Relaxed structures from a DFT study of gaseous SiH3Ph; name: phenylsilane

They can include metastable forms and fragments. An ion may have rearranged or come apart. Learned potentials proposed many of the starting structures.

The neutral form of SiH3Ph (6 C, 8 H and 1 Si atoms, singlet), relaxed in ωB97X-D3(BJ):
15
pbc="F F F"
Si 1.947 0.008 -1.522
H 3.216 0.084 -0.749
H 1.854 1.175 -2.438
H 1.984 -1.235 -2.338
C 0.461 -0.812 0.771
C -0.641 -0.828 1.626
C -1.746 -0.016 1.356
C -1.742 0.811 0.232
C -0.637 0.823 -0.622
C 0.48 0.012 -0.367
H 1.321 -1.45 0.997
H -0.64 -1.475 2.508
H -2.61 -0.026 2.026
H -2.604 1.45 0.019
H -0.644 1.478 -1.499

The cation of SiH3Ph (6 C, 8 H and 1 Si atoms, charge +1, doublet), relaxed in ωB97X-D3(BJ):
15
pbc="F F F"
Si 0.566 1.294 -2.086
H -0.28 2.503 -2.137
H 0.312 0.346 -3.195
H 2.011 1.591 -1.951
C -0.856 0.831 0.429
C -1.153 0.116 1.561
C -0.486 -1.13 1.808
C 0.481 -1.642 0.902
C 0.775 -0.923 -0.228
C 0.115 0.339 -0.502
H -1.358 1.781 0.229
H -1.891 0.478 2.282
H -0.728 -1.694 2.715
H 0.975 -2.593 1.114
H 1.517 -1.298 -0.94
